Relaxed crystal structures

YbTaO4 (C2/c), relaxed in r2SCAN:
{"group": "C2/c", "cell": {"a": 6.937, "b": 10.814, "c": 5.037, "beta": 131.05}, "sites": [["Yb", "4e", 0, 0.1308, 0.25], ["Ta", "4e", 0, 0.6038, 0.25], ["O", "8f", 0.1614, 0.2876, 0.6629], ["O", "8f", 0.2448, 0.4693, 0.2149]]}

Th2Ta6O19 (P63/mcm), relaxed in r2SCAN:
{"group": "P6_3/mcm", "cell": {"a": 6.378, "c": 20.059}, "sites": [["Th", "4d", "1/3", "2/3", 0], ["Ta", "12k", 0.3479, 0, 0.1567], ["O", "6g", 0.4066, 0, 0.25], ["O", "12k", 0.3788, 0, 0.0577], ["O", "12k", 0.7624, 0, 0.1572], ["O", "8h", "1/3", "2/3", 0.1458]]}

Th2Ta6O19 (P63/m), no spin, relaxed in r2SCAN:
{"group": "P6_3/m", "cell": {"a": 6.355, "c": 20.253}, "sites": [["Th", "4f", "1/3", "2/3", 0.0118], ["Ta", "12i", 0.0044, 0.3521, 0.6576], ["O", "4f", "1/3", "2/3", 0.14], ["O", "4f", "1/3", "2/3", 0.66], ["O", "6h", 0.0259, 0.6113, 0.25], ["O", "12i", 0.0007, 0.2394, 0.1565], ["O", "12i", 0.025, 0.4025, 0.5597]]}
